Relaxed structures from a DFT study of the reaction O-VOCl2* + H2O → O-VOCl(OH)* + HCl (co-reactant's ligand exchange; following O-H* + VOCl3 → O-VOCl2* + HCl; the grafted V is bonded to one O of the surface) on α-cristobalite SiO2(101) with 4.9 single silanols per nm²

They can include metastable forms and reference structures, such as a clean host or a free molecule. Learned potentials proposed many of the starting structures, and made any amorphous part.

A slab (Cl2H17O66Si32V), relaxed in r2SCAN+rVV10 with the first 40 atoms held:
118
Lattice="12.8567 0 0 -2.0524 12.6918 0 0 0 25" pbc="T T F"
H 7.08 2.814 6
H 3.353 5.987 6
H -0.375 9.16 6
H 8.755 12.333 6
H 1.73 0.184 6.474
H 10.859 3.357 6.474
H 7.132 6.53 6.474
H 3.405 9.703 6.474
O 5.86 1.102 7.332
O 2.133 4.275 7.332
O 11.262 7.448 7.332
O 7.535 10.621 7.332
Si 6.589 2.542 7.355
Si 2.862 5.715 7.355
Si -0.866 8.888 7.355
Si 8.264 12.061 7.355
Si 2.254 0.295 7.843
O 9.267 0.518 7.774
Si 11.383 3.467 7.843
O 5.539 3.691 7.774
Si 7.656 6.64 7.843
O 1.812 6.864 7.774
Si 3.929 9.813 7.843
O 10.941 10.037 7.774
O 0 2.816 7.898
O 9.129 5.989 7.898
O 5.402 9.162 7.898
O 1.675 12.335 7.898
Si 5.232 0.017 8.345
O 2.383 1.84 8.29
Si 1.505 3.19 8.345
O 11.512 5.013 8.29
Si 10.634 6.363 8.345
O 7.785 8.186 8.29
Si 6.907 9.536 8.345
O 4.058 11.358 8.29
O 7.806 2.577 8.414
O 4.078 5.75 8.414
O 0.351 8.923 8.414
O 9.481 12.096 8.414
Si 9.104 1.721 8.843
Si 5.381 4.894 8.845
Si 10.776 11.236 8.85
O 10.409 2.672 8.865
O 6.68 5.852 8.862
Si 1.649 8.064 8.857
O 2.952 9.021 8.863
O -0.775 12.189 8.866
O 5.238 0.633 9.839
O 1.552 3.794 9.844
O 10.683 7.02 9.815
O 6.913 10.179 9.828
O 8.886 1.15 10.336
O 5.224 4.296 10.334
O 10.535 10.655 10.335
O 1.466 7.488 10.355
O 9.279 5.312 11.202
Si 4.608 0.393 11.303
O 0.13 2.128 11.29
Si 0.915 3.541 11.304
Si 10.035 6.742 11.259
O 5.486 8.528 11.277
Si 6.291 9.926 11.293
O 1.779 11.672 11.326
O -0.103 4.748 11.636
O 8.993 7.919 11.615
O 3.613 1.611 11.671
O 5.289 11.137 11.681
Si 9.456 1.35 11.836
Si 5.75 4.536 11.846
Si 1.969 7.678 11.888
Si 11.076 10.809 11.852
O 10.904 0.667 11.977
O -0.312 10.164 11.971
O 7.217 3.907 12.088
O 3.44 7.045 12.088
O 9.614 2.907 12.229
O 5.862 6.103 12.193
Si 8.764 4.277 12.342
O 2.081 9.237 12.283
O -1.635 12.365 12.274
O 5.806 0.442 12.398
Si 12.427 1.047 12.363
O 2.07 3.555 12.445
O 11.2 6.756 12.379
Si 4.975 7.444 12.377
O 7.476 9.932 12.389
Si 1.195 10.583 12.39
O 8.415 0.614 12.833
Si 3.443 2.776 12.784
O 4.705 3.777 12.813
Si -0.343 5.892 12.759
O 0.932 6.88 12.844
Si 8.776 9.046 12.76
O 10.06 10.026 12.839
Si 5.096 12.321 12.75
O 12.554 1.691 13.845
O 8.977 4.963 13.805
O 5.128 8.037 13.874
O 1.321 11.157 13.889
H 9.881 4.93 14.15
O -0.716 5.189 14.182
H 6.021 8.176 14.211
O 8.432 8.332 14.18
O 3.294 2.144 14.284
H 8.737 7.427 14.304
H 0.62 11.702 14.295
O 4.91 11.676 14.255
H -0.301 4.343 14.377
H 0.199 1.147 14.481
H 4.107 1.785 14.681
H 2.225 0.985 14.937
O 1.632 0.235 15.176
O 5.189 0.548 15.57
V 4.149 12.042 15.767
H 1.725 0.114 16.126
Cl 3.135 10.354 16.594
Cl 7.715 0.009 17.133

A slab (Cl2H17O66Si32V), relaxed in r2SCAN+rVV10 with the first 40 atoms held:
118
Lattice="12.8567 0 0 -2.0524 12.6918 0 0 0 25" pbc="T T F"
H 7.08 2.814 6
H 3.353 5.987 6
H -0.375 9.16 6
H 8.755 12.333 6
H 1.73 0.184 6.474
H 10.859 3.357 6.474
H 7.132 6.53 6.474
H 3.405 9.703 6.474
O 5.86 1.102 7.332
O 2.133 4.275 7.332
O 11.262 7.448 7.332
O 7.535 10.621 7.332
Si 6.589 2.542 7.355
Si 2.862 5.715 7.355
Si -0.866 8.888 7.355
Si 8.264 12.061 7.355
Si 2.254 0.295 7.843
O 9.267 0.518 7.774
Si 11.383 3.467 7.843
O 5.539 3.691 7.774
Si 7.656 6.64 7.843
O 1.812 6.864 7.774
Si 3.929 9.813 7.843
O 10.941 10.037 7.774
O 0 2.816 7.898
O 9.129 5.989 7.898
O 5.402 9.162 7.898
O 1.675 12.335 7.898
Si 5.232 0.017 8.345
O 2.383 1.84 8.29
Si 1.505 3.19 8.345
O 11.512 5.013 8.29
Si 10.634 6.363 8.345
O 7.785 8.186 8.29
Si 6.907 9.536 8.345
O 4.058 11.358 8.29
O 7.806 2.577 8.414
O 4.078 5.75 8.414
O 0.351 8.923 8.414
O 9.481 12.096 8.414
Si 9.104 1.723 8.84
Si 5.381 4.894 8.846
O 10.41 2.672 8.865
O 6.679 5.852 8.862
Si 1.648 8.064 8.861
O 2.951 9.021 8.863
Si 10.773 11.237 8.851
O -0.771 12.183 8.867
O 1.568 3.8 9.839
O 10.687 7.02 9.814
O 6.925 10.173 9.829
O 5.246 0.601 9.856
O 8.871 1.155 10.33
O 5.222 4.293 10.335
O 10.506 10.674 10.339
O 1.462 7.504 10.366
O 0.176 2.084 11.241
O 9.27 5.308 11.183
Si 4.631 0.374 11.329
Si 0.929 3.512 11.291
Si 10.039 6.731 11.256
O 5.478 8.522 11.265
Si 6.299 9.911 11.288
O 1.809 11.649 11.394
O -0.114 4.7 11.624
O 9 7.908 11.618
O 3.643 1.594 11.691
O 5.306 11.135 11.665
Si 9.471 1.359 11.816
Si 5.747 4.532 11.848
O 10.916 0.672 11.92
Si 1.948 7.659 11.908
O -0.34 10.149 11.92
Si 11.049 10.813 11.855
O 7.216 3.905 12.087
O 3.431 7.056 12.098
O 9.621 2.913 12.216
O 5.853 6.1 12.193
Si 8.764 4.278 12.332
O -1.654 12.355 12.316
O 5.821 0.403 12.442
Si 12.428 1.058 12.351
O 2.08 3.537 12.435
O 11.204 6.721 12.375
Si 4.971 7.444 12.373
O 2.025 9.213 12.357
O 7.471 9.908 12.395
Si 1.14 10.563 12.4
Si 5.142 12.309 12.746
O 8.44 0.621 12.824
Si 3.448 2.764 12.798
O 4.709 3.77 12.819
Si -0.352 5.834 12.756
O 0.926 6.821 12.844
Si 8.774 9.026 12.768
O 10.052 10.013 12.847
O 12.503 1.765 13.797
O 8.982 4.969 13.792
O 5.138 8.048 13.865
O 0.988 11.172 13.898
H 9.884 4.926 14.141
O -0.728 5.111 14.165
H 6.034 8.163 14.202
O 8.426 8.306 14.183
O 3.285 2.139 14.295
H -0.408 4.209 14.293
H 8.73 7.4 14.305
H 1.706 11.645 14.338
O 5.037 11.639 14.252
H 0.174 1.262 14.482
H 4.077 1.769 14.705
H -0.528 12.331 14.942
H 2.027 1.066 15.109
O 1.296 0.478 15.366
O 4.955 0.009 15.451
V 4.184 11.809 15.743
Cl 3.538 9.898 16.423
Cl 7.461 0.112 17.18

A slab (Cl2H17O66Si32V), relaxed in r2SCAN+rVV10 with the first 40 atoms held:
118
Lattice="12.8567 0 0 -2.0524 12.6918 0 0 0 25" pbc="T T F"
H 7.08 2.814 6
H 3.353 5.987 6
H -0.375 9.16 6
H 8.755 12.333 6
H 1.73 0.184 6.474
H 10.859 3.357 6.474
H 7.132 6.53 6.474
H 3.405 9.703 6.474
O 5.86 1.102 7.332
O 2.133 4.275 7.332
O 11.262 7.448 7.332
O 7.535 10.621 7.332
Si 6.589 2.542 7.355
Si 2.862 5.715 7.355
Si -0.866 8.888 7.355
Si 8.264 12.061 7.355
Si 2.254 0.295 7.843
O 9.267 0.518 7.774
Si 11.383 3.467 7.843
O 5.539 3.691 7.774
Si 7.656 6.64 7.843
O 1.812 6.864 7.774
Si 3.929 9.813 7.843
O 10.941 10.037 7.774
O 0 2.816 7.898
O 9.129 5.989 7.898
O 5.402 9.162 7.898
O 1.675 12.335 7.898
Si 5.232 0.017 8.345
O 2.383 1.84 8.29
Si 1.505 3.19 8.345
O 11.512 5.013 8.29
Si 10.634 6.363 8.345
O 7.785 8.186 8.29
Si 6.907 9.536 8.345
O 4.058 11.358 8.29
O 7.806 2.577 8.414
O 4.078 5.75 8.414
O 0.351 8.923 8.414
O 9.481 12.096 8.414
Si 9.109 1.723 8.849
Si 1.643 8.062 8.849
Si 10.778 11.238 8.846
O 10.409 2.678 8.863
Si 5.378 4.893 8.857
O 6.68 5.848 8.862
O 2.952 9.014 8.867
O -0.773 12.189 8.866
O 5.251 0.636 9.837
O 1.554 3.833 9.822
O 10.683 7.021 9.814
O 6.913 10.129 9.852
O 1.377 7.475 10.327
O 10.548 10.66 10.335
O 8.953 1.16 10.356
O 5.207 4.326 10.361
O 0.182 2.101 11.218
O 9.244 5.328 11.189
Si 4.63 0.382 11.303
Si 0.918 3.542 11.27
Si 10.034 6.738 11.254
Si 6.318 9.897 11.335
O 1.833 11.639 11.309
O 5.515 8.504 11.394
O -0.144 4.705 11.624
O 9.01 7.929 11.621
O 3.605 1.57 11.671
O 5.333 11.132 11.693
Si 1.943 7.609 11.836
Si -1.737 10.825 11.839
Si 9.486 1.389 11.87
Si 5.702 4.524 11.894
O 3.41 6.954 11.891
O -0.275 10.16 11.943
O 10.947 0.754 12.104
O 7.187 3.918 12.102
O 9.593 2.951 12.257
Si 8.726 4.311 12.345
O 5.796 6.076 12.318
O 2.08 9.161 12.27
Si 1.245 10.539 12.342
O -1.594 12.377 12.254
O 5.83 0.432 12.392
Si 12.506 1.077 12.362
O 2.076 3.574 12.397
O 11.197 6.733 12.376
Si 4.873 7.408 12.417
O 7.517 9.925 12.425
Si 5.127 12.326 12.749
O 8.436 0.63 12.838
Si 3.397 2.726 12.794
O 4.685 3.699 12.843
Si -0.358 5.849 12.751
O 0.932 6.819 12.828
Si 8.839 9.06 12.762
O 10.11 10.05 12.836
O -0.126 1.757 13.825
O 8.939 5.037 13.794
O 1.371 11.222 13.809
O 4.7 7.962 13.904
H 9.838 4.989 14.148
H 0.772 1.701 14.181
O 3.044 2.083 14.24
O -0.734 5.155 14.176
H 8.68 7.371 14.214
O 8.634 8.336 14.214
O 4.957 11.671 14.249
H -0.353 4.289 14.358
H 5.354 8.427 14.471
H 1.388 10.654 14.585
H 3.678 1.487 14.661
H 7.253 8.97 15.267
O 5.15 0.345 15.607
O 6.366 9.205 15.595
V 4.152 11.88 15.763
Cl 3.112 10.087 16.376
H 6.289 8.787 16.457
Cl 5.556 12.477 17.266

A slab (Cl2H17O66Si32V), relaxed in r2SCAN+rVV10 with the first 40 atoms held:
118
Lattice="12.8567 0 0 -2.0524 12.6918 0 0 0 25" pbc="T T F"
H 7.08 2.814 6
H 3.353 5.987 6
H -0.375 9.16 6
H 8.755 12.333 6
H 1.73 0.184 6.474
H 10.859 3.357 6.474
H 7.132 6.53 6.474
H 3.405 9.703 6.474
O 5.86 1.102 7.332
O 2.133 4.275 7.332
O 11.262 7.448 7.332
O 7.535 10.621 7.332
Si 6.589 2.542 7.355
Si 2.862 5.715 7.355
Si -0.866 8.888 7.355
Si 8.264 12.061 7.355
Si 2.254 0.294 7.843
O 9.266 0.518 7.774
Si 11.383 3.467 7.843
O 5.539 3.691 7.774
Si 7.656 6.64 7.843
O 1.812 6.864 7.774
Si 3.929 9.813 7.843
O 10.942 10.037 7.774
O 0 2.816 7.898
O 9.129 5.989 7.898
O 5.402 9.162 7.898
O 1.675 12.335 7.898
Si 5.232 0.017 8.345
O 2.383 1.84 8.29
Si 1.505 3.19 8.345
O 11.512 5.013 8.29
Si 10.634 6.363 8.345
O 7.785 8.186 8.29
Si 6.907 9.536 8.345
O 4.058 11.358 8.29
O 7.806 2.577 8.414
O 4.078 5.75 8.414
O 0.351 8.923 8.414
O 9.48 12.096 8.414
Si 9.104 1.721 8.844
Si 5.381 4.894 8.845
Si 10.776 11.237 8.849
O 10.409 2.672 8.865
O 6.68 5.853 8.862
Si 1.65 8.065 8.857
O 2.953 9.021 8.863
O -0.775 12.189 8.866
O 5.241 0.635 9.838
O 1.552 3.793 9.845
O 10.68 7.019 9.816
O 6.913 10.18 9.827
O 8.886 1.146 10.335
O 5.224 4.296 10.335
O 10.536 10.654 10.334
O 1.466 7.489 10.355
O 9.278 5.316 11.21
Si 4.61 0.394 11.302
O 0.126 2.133 11.294
Si 0.916 3.543 11.305
Si 10.036 6.745 11.263
O 5.493 8.527 11.279
Si 6.293 9.927 11.292
O 1.781 11.673 11.321
O -0.097 4.754 11.638
O 8.996 7.923 11.622
O 3.613 1.611 11.669
O 5.288 11.137 11.678
Si 9.458 1.347 11.834
Si 5.752 4.535 11.846
Si 11.08 10.812 11.849
Si 1.973 7.681 11.886
O 10.906 0.663 11.976
O -0.308 10.164 11.967
O 7.218 3.904 12.088
O 3.443 7.047 12.083
O 9.615 2.905 12.222
O 5.863 6.101 12.195
Si 8.765 4.273 12.345
O 2.087 9.241 12.28
O -1.629 12.367 12.267
O 5.806 0.442 12.399
Si 12.428 1.046 12.363
O 2.072 3.554 12.446
O 11.203 6.76 12.38
Si 4.978 7.443 12.377
O 7.479 9.94 12.387
Si 1.198 10.585 12.385
Si 5.097 12.32 12.749
O 8.417 0.612 12.832
Si 3.444 2.775 12.784
O 4.706 3.776 12.813
Si -0.338 5.898 12.761
O 0.936 6.886 12.845
Si 8.778 9.055 12.762
O 10.064 10.032 12.839
O 12.554 1.682 13.848
O 8.978 4.946 13.813
O 5.127 8.035 13.875
O 1.323 11.163 13.884
H 9.882 4.913 14.157
O -0.711 5.2 14.186
H 6.019 8.175 14.213
O 8.427 8.354 14.187
O 3.299 2.14 14.283
H 8.763 7.465 14.339
H 0.62 11.703 14.29
O 4.912 11.672 14.252
H -0.276 4.368 14.398
H 0.2 1.138 14.482
H 4.113 1.786 14.68
H 2.225 0.983 14.942
O 1.63 0.234 15.179
O 5.194 0.531 15.588
V 4.149 12.019 15.768
H 1.724 0.107 16.128
Cl 3.129 10.322 16.57
Cl 5.663 12.652 17.146

A slab (ClH16O66Si32V), relaxed in r2SCAN+rVV10 with the first 40 atoms held:
116
Lattice="12.8567 0 0 -2.0524 12.6918 0 0 0 25" pbc="T T F"
H 7.08 2.814 6
H 3.353 5.987 6
H -0.375 9.16 6
H 8.755 12.333 6
H 1.73 0.184 6.474
H 10.859 3.357 6.474
H 7.132 6.53 6.474
H 3.405 9.703 6.474
O 5.86 1.102 7.332
O 2.133 4.275 7.332
O 11.262 7.448 7.332
O 7.535 10.621 7.332
Si 6.589 2.542 7.355
Si 2.862 5.715 7.355
Si -0.866 8.888 7.355
Si 8.264 12.061 7.355
Si 2.254 0.295 7.843
O 9.267 0.518 7.774
Si 11.383 3.467 7.843
O 5.539 3.691 7.774
Si 7.656 6.64 7.843
O 1.812 6.864 7.774
Si 3.929 9.813 7.843
O 10.941 10.037 7.774
O 0 2.816 7.898
O 9.129 5.989 7.898
O 5.402 9.162 7.898
O 1.675 12.335 7.898
Si 5.232 0.017 8.345
O 2.383 1.84 8.29
Si 1.505 3.19 8.345
O 11.512 5.013 8.29
Si 10.634 6.363 8.345
O 7.785 8.186 8.29
Si 6.907 9.536 8.345
O 4.058 11.358 8.29
O 7.806 2.577 8.414
O 4.078 5.75 8.414
O 0.351 8.923 8.414
O 9.481 12.096 8.414
Si 9.11 1.723 8.845
Si 10.774 11.236 8.85
O 10.408 2.68 8.862
Si 5.378 4.893 8.854
O 6.679 5.85 8.863
Si 1.648 8.064 8.852
O 2.953 9.019 8.866
O -0.773 12.185 8.866
O 5.253 0.621 9.846
O 1.542 3.83 9.825
O 10.672 7.021 9.814
O 6.913 10.157 9.834
O 8.951 1.15 10.345
O 1.447 7.482 10.346
O 10.511 10.662 10.334
O 5.201 4.325 10.357
O 0.161 2.116 11.24
O 9.197 5.36 11.194
Si 4.608 0.389 11.307
Si 0.9 3.555 11.275
Si 9.998 6.765 11.25
O 5.472 8.548 11.34
Si 6.285 9.949 11.3
O 1.756 11.675 11.31
O 3.613 1.612 11.647
O -0.149 4.735 11.619
O 8.982 7.966 11.598
O 5.3 11.186 11.632
Si 11.065 10.819 11.846
Si 9.468 1.401 11.859
Si 5.694 4.529 11.888
Si 1.923 7.664 11.881
O -0.327 10.155 11.925
O 10.922 0.76 12.114
O 7.171 3.922 12.118
O 3.4 7.048 12.099
O 9.59 2.97 12.211
Si 8.716 4.319 12.344
O 5.8 6.099 12.27
O 2.047 9.221 12.293
O -1.631 12.373 12.255
O 5.78 0.41 12.432
Si 12.481 1.08 12.374
O 2.062 3.597 12.399
O 11.157 6.746 12.377
Si 4.928 7.448 12.398
O 7.466 9.968 12.399
Si 1.171 10.581 12.355
Si -0.389 5.874 12.747
O 8.394 0.674 12.819
Si 3.385 2.746 12.784
O 4.659 3.742 12.847
O 0.887 6.864 12.831
Si 8.764 9.074 12.761
O 10.055 10.044 12.846
Si 5.111 12.336 12.752
O -0.15 1.753 13.839
O 8.94 5.009 13.804
O 1.226 11.232 13.833
O 5.032 8.06 13.917
H 0.741 1.681 14.206
O 3.033 2.076 14.219
H 9.839 4.954 14.157
O -0.758 5.175 14.171
O 8.397 8.342 14.166
O 5.033 11.625 14.214
H 8.741 7.454 14.312
H 5.929 8.169 14.263
H -0.35 4.327 14.373
H 1.596 10.678 14.533
H 3.594 1.38 14.58
H 3.756 9.078 14.898
O 3.218 9.771 15.343
V 4.121 11.254 15.656
O 3.047 12.369 15.94
Cl 5.448 11.024 17.34

A slab (ClH16O66Si32V), relaxed in r2SCAN+rVV10 with the first 40 atoms held:
116
Lattice="12.8567 0 0 -2.0524 12.6918 0 0 0 25" pbc="T T F"
H 7.08 2.814 6
H 3.353 5.987 6
H -0.375 9.16 6
H 8.755 12.333 6
H 1.73 0.184 6.474
H 10.859 3.357 6.474
H 7.132 6.53 6.474
H 3.405 9.703 6.474
O 5.86 1.102 7.332
O 2.133 4.275 7.332
O 11.262 7.448 7.332
O 7.535 10.621 7.332
Si 6.589 2.542 7.355
Si 2.862 5.715 7.355
Si -0.866 8.888 7.355
Si 8.264 12.061 7.355
Si 2.254 0.295 7.843
O 9.267 0.518 7.774
Si 11.383 3.467 7.843
O 5.539 3.691 7.774
Si 7.656 6.64 7.843
O 1.812 6.864 7.774
Si 3.929 9.813 7.843
O 10.941 10.037 7.774
O 0 2.816 7.898
O 9.129 5.989 7.898
O 5.402 9.162 7.898
O 1.675 12.335 7.898
Si 5.232 0.017 8.345
O 2.383 1.84 8.29
Si 1.505 3.19 8.345
O 11.512 5.013 8.29
Si 10.634 6.363 8.345
O 7.785 8.186 8.29
Si 6.907 9.536 8.345
O 4.058 11.358 8.29
O 7.806 2.577 8.414
O 4.078 5.75 8.414
O 0.351 8.923 8.414
O 9.481 12.096 8.414
Si 9.11 1.723 8.844
Si 10.77 11.235 8.848
O 10.408 2.68 8.862
Si 5.379 4.892 8.85
O 6.678 5.851 8.863
Si 1.651 8.066 8.858
O 2.954 9.021 8.864
O -0.774 12.182 8.867
O 1.545 3.83 9.825
O 10.676 7.024 9.813
O 6.917 10.168 9.828
O 5.246 0.608 9.853
O 8.949 1.15 10.343
O 5.205 4.302 10.345
O 10.47 10.655 10.322
O 1.481 7.501 10.365
O 0.173 2.112 11.241
O 9.202 5.36 11.189
Si 10.004 6.764 11.249
Si 4.619 0.384 11.325
Si 0.908 3.554 11.278
O 5.472 8.563 11.328
Si 6.291 9.961 11.293
O 1.797 11.66 11.375
O -0.143 4.731 11.624
O 8.983 7.96 11.598
O 5.311 11.2 11.633
O 3.624 1.608 11.667
O -0.338 10.128 11.827
Si 11.058 10.802 11.821
Si 9.484 1.404 11.85
Si 5.708 4.522 11.868
Si 1.935 7.69 11.912
O 10.933 0.753 12.096
O 7.183 3.914 12.108
O 9.609 2.972 12.199
O 5.817 6.098 12.213
O 3.417 7.09 12.163
O -1.627 12.355 12.226
Si 8.727 4.316 12.337
O 2.027 9.242 12.342
O 5.799 0.425 12.446
Si 12.493 1.062 12.362
O 2.071 3.595 12.401
O 11.163 6.745 12.375
Si 4.964 7.451 12.39
O 7.473 9.974 12.391
Si 1.111 10.578 12.38
Si -0.382 5.875 12.748
O 8.415 0.686 12.823
Si 3.399 2.757 12.79
O 4.674 3.753 12.841
O 0.897 6.859 12.834
Si 8.765 9.075 12.754
O 10.064 10.031 12.844
Si 5.133 12.35 12.751
O -0.142 1.719 13.834
O 8.948 4.999 13.8
O 0.865 11.181 13.845
O 5.19 8.03 13.913
H 0.737 1.614 14.22
O 3.065 2.113 14.242
H 9.848 4.947 14.151
O -0.759 5.179 14.171
H 6.116 8.118 14.19
O 8.364 8.344 14.154
O 5.068 11.637 14.219
H 8.756 7.483 14.335
H -0.332 4.343 14.388
H 1.553 11.448 14.472
H 3.687 1.506 14.658
H 4.109 8.972 14.873
O 3.491 9.61 15.316
V 4.054 11.227 15.573
O 2.768 12.172 15.576
Cl 5.144 11.418 17.421

A slab (ClH16O66Si32V), relaxed in r2SCAN+rVV10 with the first 40 atoms held:
116
Lattice="12.8567 0 0 -2.0524 12.6918 0 0 0 25" pbc="T T F"
H 7.08 2.814 6
H 3.353 5.987 6
H -0.375 9.16 6
H 8.755 12.333 6
H 1.73 0.184 6.474
H 10.859 3.357 6.474
H 7.132 6.53 6.474
H 3.405 9.703 6.474
O 5.86 1.102 7.332
O 2.133 4.275 7.332
O 11.262 7.448 7.332
O 7.535 10.621 7.332
Si 6.589 2.542 7.355
Si 2.862 5.715 7.355
Si -0.866 8.888 7.355
Si 8.264 12.061 7.355
Si 2.254 0.295 7.843
O 9.267 0.518 7.774
Si 11.383 3.467 7.843
O 5.539 3.691 7.774
Si 7.656 6.64 7.843
O 1.812 6.864 7.774
Si 3.929 9.813 7.843
O 10.941 10.037 7.774
O 0 2.816 7.898
O 9.129 5.989 7.898
O 5.402 9.162 7.898
O 1.675 12.335 7.898
Si 5.232 0.017 8.345
O 2.383 1.84 8.29
Si 1.505 3.19 8.345
O 11.512 5.013 8.29
Si 10.634 6.363 8.345
O 7.785 8.186 8.29
Si 6.907 9.536 8.345
O 4.058 11.358 8.29
O 7.806 2.577 8.414
O 4.078 5.75 8.414
O 0.351 8.923 8.414
O 9.481 12.096 8.414
Si 9.11 1.722 8.844
Si 1.646 8.063 8.85
Si 10.773 11.239 8.842
O 10.409 2.678 8.862
Si 5.378 4.893 8.856
O 6.679 5.848 8.862
O 2.95 9.02 8.868
O -0.77 12.183 8.867
O 1.571 3.834 9.823
O 10.663 7.019 9.817
O 6.915 10.148 9.841
O 5.264 0.6 9.852
O 8.959 1.13 10.337
O 1.423 7.482 10.34
O 10.497 10.679 10.326
O 5.199 4.32 10.356
O 0.252 2.064 11.206
O 9.259 5.337 11.235
Si 4.692 0.374 11.338
Si 0.954 3.52 11.275
Si 10.042 6.749 11.281
Si 6.344 9.905 11.33
O 5.523 8.513 11.358
O 1.878 11.64 11.428
O -0.121 4.662 11.648
O 3.664 1.565 11.685
O 9.032 7.938 11.675
O 5.353 11.13 11.714
Si 9.538 1.372 11.831
O -0.272 10.125 11.78
Si -1.738 10.805 11.808
Si 5.742 4.505 11.875
Si 1.962 7.595 11.859
O 10.999 0.719 12.028
O 7.213 3.865 12.041
O 3.447 6.987 11.971
O 9.652 2.936 12.184
Si 12.546 1.044 12.336
Si 8.747 4.269 12.344
O 5.85 6.064 12.283
O 2.072 9.146 12.334
Si 1.191 10.494 12.334
O -1.532 12.348 12.261
O 5.894 0.434 12.422
O 2.114 3.547 12.404
O 11.243 6.726 12.362
Si 4.952 7.402 12.397
O 7.544 9.929 12.404
O 8.512 0.629 12.829
Si 3.447 2.725 12.8
Si -0.341 5.821 12.761
O 0.966 6.776 12.83
Si 8.858 9.078 12.821
O 10.154 10.045 12.844
Si 5.202 12.328 12.782
O 4.724 3.709 12.852
O -0.141 1.735 13.802
O 8.861 4.882 13.836
O 5.074 7.932 13.922
O 1.112 10.942 13.906
H 0.962 11.862 14.14
H 0.737 1.697 14.201
O 3.118 2.048 14.243
O -0.706 5.146 14.193
H 9.741 5.054 14.193
H -0.4 4.246 14.349
H 4.429 8.545 14.295
O 8.727 8.467 14.305
O 5.08 11.707 14.287
H 7.953 7.939 14.517
H 3.825 1.61 14.737
H 2.271 10.094 14.987
O 3.169 9.996 15.377
O 2.841 12.679 15.449
V 3.944 11.551 15.603
Cl 4.908 11.69 17.518

A slab (ClH16O66Si32V), relaxed in r2SCAN+rVV10 with the first 40 atoms held:
116
Lattice="12.8567 0 0 -2.0524 12.6918 0 0 0 25" pbc="T T F"
H 7.08 2.814 6
H 3.353 5.987 6
H -0.375 9.16 6
H 8.755 12.333 6
H 1.73 0.184 6.474
H 10.859 3.357 6.474
H 7.132 6.53 6.474
H 3.405 9.703 6.474
O 5.86 1.102 7.332
O 2.133 4.275 7.332
O 11.262 7.448 7.332
O 7.535 10.621 7.332
Si 6.589 2.542 7.355
Si 2.862 5.715 7.355
Si -0.866 8.888 7.355
Si 8.264 12.061 7.355
Si 2.254 0.294 7.843
O 9.266 0.518 7.774
Si 11.383 3.467 7.843
O 5.539 3.691 7.774
Si 7.656 6.64 7.843
O 1.812 6.864 7.774
Si 3.929 9.813 7.843
O 10.942 10.037 7.774
O 0 2.816 7.898
O 9.129 5.989 7.898
O 5.402 9.162 7.898
O 1.675 12.335 7.898
Si 5.232 0.017 8.345
O 2.383 1.84 8.29
Si 1.505 3.19 8.345
O 11.512 5.013 8.29
Si 10.634 6.363 8.345
O 7.785 8.186 8.29
Si 6.907 9.536 8.345
O 4.058 11.358 8.29
O 7.806 2.577 8.414
O 4.078 5.75 8.414
O 0.351 8.923 8.414
O 9.48 12.096 8.414
Si 9.11 1.722 8.846
O 10.408 2.679 8.862
Si 5.379 4.893 8.854
O 6.678 5.851 8.863
Si 1.649 8.065 8.851
O 2.954 9.019 8.866
Si 10.774 11.237 8.85
O -0.774 12.186 8.866
O 5.253 0.623 9.844
O 1.54 3.832 9.824
O 10.669 7.021 9.815
O 6.911 10.161 9.832
O 8.95 1.144 10.343
O 1.45 7.484 10.346
O 10.519 10.661 10.335
O 5.202 4.322 10.356
O 0.15 2.128 11.244
O 9.189 5.37 11.204
Si 4.606 0.397 11.306
Si 0.895 3.565 11.275
Si 9.994 6.773 11.253
O 5.47 8.555 11.337
Si 6.281 9.958 11.298
O 1.75 11.687 11.311
O 3.612 1.623 11.64
O -0.149 4.751 11.616
O 8.983 7.979 11.599
O 5.294 11.193 11.629
Si 11.067 10.827 11.849
Si 9.465 1.401 11.857
Si 5.694 4.531 11.887
Si 1.926 7.672 11.881
O -0.325 10.163 11.944
O 10.919 0.759 12.118
O 7.169 3.923 12.125
O 3.401 7.055 12.103
O 9.588 2.971 12.199
O -1.63 12.384 12.248
Si 8.714 4.319 12.349
O 5.802 6.102 12.259
O 2.052 9.23 12.286
O 5.775 0.419 12.432
Si 12.476 1.086 12.376
O 2.058 3.606 12.398
O 11.155 6.757 12.378
Si 4.931 7.451 12.394
O 7.462 9.98 12.396
Si 1.176 10.589 12.359
Si -0.39 5.887 12.746
O 8.39 0.678 12.818
Si 3.38 2.755 12.779
O 4.653 3.751 12.846
O 0.887 6.876 12.832
Si 8.76 9.089 12.76
O 10.052 10.057 12.847
Si 5.105 12.341 12.753
O -0.152 1.752 13.842
O 8.945 4.992 13.813
O 1.254 11.239 13.838
O 5.047 8.057 13.915
H 0.742 1.683 14.205
O 3.027 2.08 14.213
H 9.847 4.943 14.158
O -0.761 5.19 14.17
O 8.382 8.364 14.166
O 5.022 11.628 14.212
H 8.766 7.5 14.348
H 5.947 8.163 14.257
H -0.328 4.36 14.394
H 1.615 10.676 14.535
H 3.582 1.375 14.564
H 3.783 9.048 14.875
O 3.241 9.732 15.332
V 4.151 11.204 15.666
O 3.083 12.303 16.023
Cl 5.528 10.913 17.3
